Relaxed point defects in InAl2As3 (Cc)

Each is one defect in a periodic cell, named by the atoms that it adds and removes. Nearby atoms may have rearranged, and its site needn't be the most stable one. Unless it was free, the lattice is the bulk crystal's, which may come from another functional.

Cu in place of one In atom (Al16As24CuIn7, charge -2), relaxed in r2SCAN+rVV10:
48
Lattice="-5.8972 6.152 6.688 -5.8972 -6.152 6.688 8.29 6.152 6.6902" pbc="T T T"
As 0.06 1.162 2.368
In -1.118 -0.969 3.291
Al -1.134 3.045 3.32
As -4.821 1.005 5.81
As -1.107 3.217 5.804
As -4.742 -3.129 5.872
As -1.129 -1.169 5.927
As 2.441 4.998 5.949
As -4.777 5.203 6.035
Al -2.425 -3.13 6.653
Al -5.852 -1.097 6.654
In -2.333 1.048 6.672
Al 1.192 3.03 6.702
Al -5.839 3.103 6.657
Al -2.433 5.128 6.658
Al 4.785 5.198 6.675
As -2.271 -3.226 9.141
As -5.997 -1.027 9.13
As -5.828 2.954 9.145
As -2.45 5.146 9.139
As 1.285 2.923 9.168
As 4.657 5.123 9.15
As -2.286 1.142 9.3
As 1.254 7.289 9.292
In -3.523 -1.074 10.012
Al -7.071 1.017 10.016
Al -3.533 3.119 10.03
In 0.026 5.073 10.026
Al -3.606 7.176 9.997
Al 3.59 7.162 10.037
Al 0.026 1.015 10.125
Al 3.585 3.112 10.115
As -7.17 1.001 12.482
As -3.434 3.208 12.506
As -3.628 7.158 12.476
As 0.106 9.37 12.504
As 0.114 1.008 12.565
As 0.08 4.991 12.643
In -4.696 1.054 13.357
Cu 2.388 1.074 13.35
Al -1.108 2.962 13.366
Al -4.71 5.127 13.389
In -1.134 7.21 13.361
As -4.781 5.15 15.848
As -1.074 2.948 15.852
As -1.11 7.286 15.976
Al -5.872 3.124 16.724
In -2.31 5.08 16.82

Cu in place of one In atom (Al16As24CuIn7), relaxed in r2SCAN+rVV10:
48
Lattice="-5.8972 6.152 6.688 -5.8972 -6.152 6.688 8.29 6.152 6.6902" pbc="T T T"
As 0.016 1.143 2.378
In -1.147 -1.024 3.282
As -4.817 0.994 5.84
As -1.109 3.178 5.791
As -4.756 -3.144 5.931
As -1.129 -1.148 5.931
As 2.422 4.999 5.969
As -4.792 5.188 6.076
Al -2.407 5.113 6.618
Al -5.866 -1.089 6.668
In -2.331 1.044 6.718
Al 1.188 3.024 6.7
Al -5.862 3.073 6.67
Al 4.76 5.142 6.719
As -2.271 -3.206 9.125
As -6 -1.02 9.138
As -2.451 5.115 9.111
As -5.823 2.941 9.153
As 1.27 2.919 9.185
As 4.627 5.096 9.198
As 1.244 7.28 9.309
As -2.272 1.123 9.361
Al -3.557 7.165 9.911
Al -7.069 -3.069 9.983
In -3.528 -1.084 10.035
Al -7.074 1.015 10.011
Al -3.528 3.108 10.045
In 0.021 5.075 10.028
Al 3.558 3.074 10.131
Al 3.581 7.15 10.068
Al 0.064 1.009 10.152
As -3.669 7.158 12.428
As -7.179 0.999 12.475
As -3.446 3.195 12.517
As 0.088 9.351 12.517
As 0.073 0.995 12.663
As 0.06 4.99 12.651
Cu 2.377 1.041 13.339
Al -8.302 3.024 13.325
In -1.169 7.197 13.331
In -4.705 1.051 13.373
Al -1.139 2.994 13.407
Al -4.698 5.124 13.375
As -1.113 2.954 15.892
As -4.798 5.143 15.865
As -1.13 7.279 15.976
Al -5.878 3.107 16.734
In -2.33 5.103 16.806

Cu in place of one In atom (Al16As24CuIn7, charge +2), relaxed in r2SCAN+rVV10:
48
Lattice="-5.8972 6.152 6.688 -5.8972 -6.152 6.688 8.29 6.152 6.6902" pbc="T T T"
As 0.099 1.155 2.364
In -1.114 -1.034 3.256
As -4.776 1.017 5.805
As 2.205 1.022 5.793
As -1.114 3.228 5.762
As -1.145 -1.176 5.909
As -4.826 -3.076 5.967
As 2.456 5.053 5.954
As -4.852 5.156 6.095
Al -5.882 -0.982 6.676
In -2.278 1.056 6.668
Al -5.879 3.017 6.681
Al 1.202 3.088 6.681
Al -2.408 5.146 6.674
Al 4.829 5.151 6.707
As -5.977 -0.967 9.142
As -2.445 5.129 9.145
As -2.267 -3.192 9.167
As -5.804 2.941 9.157
As 1.257 2.968 9.16
As 4.647 5.119 9.19
As -2.267 1.14 9.304
As 1.25 7.299 9.314
Al -7.032 -3.017 9.947
In -3.499 -1.044 10.017
Al -7.074 1.039 10.035
Al -3.501 3.105 10.039
In 0.035 5.111 10.036
Al -3.506 7.174 9.993
Al 3.6 7.172 10.032
Al 0.068 1.028 10.055
Al 3.524 3.091 10.113
As -7.198 1.013 12.498
As 0.126 1.022 12.549
As -3.417 3.18 12.508
As 0.09 9.337 12.525
As 0.056 5.052 12.657
Cu 2.426 1.048 13.336
In -4.697 1.068 13.379
Al -8.318 3.008 13.393
Al -1.078 3.031 13.394
Al -4.687 5.097 13.361
In -1.204 7.225 13.377
As -4.807 5.136 15.844
As -1.085 2.97 15.879
As -1.133 7.298 16.024
Al -5.865 3.114 16.745
In -2.352 5.116 16.779

Cu in place of one In atom (Al16As24CuIn7, charge -1, atomic moments summing to 0.6 μB), loosely relaxed in r2SCAN+rVV10:
48
Lattice="-5.8972 6.152 6.688 -5.8972 -6.152 6.688 8.29 6.152 6.6902" pbc="T T T"
As 0.056 1.148 2.358
In -1.126 -1.011 3.267
As -4.805 0.997 5.816
As -1.095 3.187 5.777
As -4.732 -3.133 5.903
As -1.116 -1.158 5.909
As 2.441 4.99 5.949
As -4.766 5.181 6.05
Al -2.403 5.113 6.631
Al -5.853 -1.089 6.653
In -2.321 1.042 6.689
Al 1.198 3.02 6.69
Al -5.845 3.079 6.657
Al 4.776 5.159 6.692
As -2.255 -3.219 9.122
As -5.982 -1.021 9.123
As -5.812 2.937 9.139
As -2.431 5.119 9.114
As 1.287 2.912 9.167
As 4.648 5.103 9.169
As -2.266 1.129 9.323
As 1.26 7.28 9.288
Al -3.558 7.162 9.937
Al -7.043 -3.082 9.973
In -3.511 -1.083 10.016
Al -7.066 1.011 10.005
Al -3.519 3.108 10.032
In 0.038 5.069 10.019
Al 3.592 7.152 10.046
Al 0.054 1.007 10.136
Al 3.577 3.084 10.117
As -3.641 7.153 12.435
As -7.161 0.993 12.468
As -3.433 3.2 12.504
As 0.106 9.357 12.501
As 0.095 0.997 12.615
As 0.081 4.985 12.636
Cu 2.391 1.055 13.327
Al -8.291 3.019 13.324
In -1.145 7.199 13.333
In -4.69 1.045 13.355
Al -1.121 2.979 13.38
Al -4.697 5.123 13.373
As -4.782 5.145 15.847
As -1.09 2.95 15.866
As -1.111 7.279 15.962
Al -5.861 3.11 16.72
In -2.318 5.095 16.806

Cu in place of one In atom (Al16As24CuIn7, charge +1, atomic moments summing to 0.6 μB), relaxed in r2SCAN+rVV10:
48
Lattice="-5.8972 6.152 6.688 -5.8972 -6.152 6.688 8.29 6.152 6.6902" pbc="T T T"
As 0.048 1.142 2.38
In -1.133 -1.035 3.274
As -4.799 0.998 5.823
As -1.116 3.201 5.784
As -4.804 -3.11 5.938
As -1.146 -1.177 5.924
As 2.439 5.022 5.962
As -4.834 5.154 6.082
Al -2.416 5.123 6.649
Al -5.88 -1.038 6.675
In -2.307 1.043 6.693
Al -5.877 3.029 6.681
Al 1.195 3.049 6.691
Al 4.798 5.138 6.716
As -2.279 -3.211 9.15
As -5.996 -1.003 9.142
As -2.457 5.113 9.129
As -5.82 2.931 9.16
As 1.259 2.935 9.17
As 4.634 5.1 9.196
As -2.274 1.122 9.334
As 1.24 7.278 9.312
Al -7.053 -3.053 9.974
In -3.519 -1.074 10.026
Al -7.08 1.017 10.024
Al -3.52 3.095 10.043
In 0.022 5.08 10.03
Al -3.54 7.157 9.959
Al 3.586 7.153 10.05
Al 0.063 1.008 10.096
Al 3.538 3.075 10.117
As -7.199 0.998 12.488
As -3.432 3.175 12.514
As -3.687 7.155 12.456
As 0.084 9.332 12.522
As 0.104 1.001 12.598
As 0.053 5.016 12.654
Cu 2.409 1.035 13.345
In -4.707 1.051 13.378
Al -8.322 3.005 13.364
Al -1.105 3.005 13.405
Al -4.698 5.098 13.369
In -1.193 7.202 13.356
As -1.101 2.954 15.888
As -4.808 5.126 15.854
As -1.138 7.276 16
Al -5.879 3.099 16.74
In -2.346 5.097 16.794
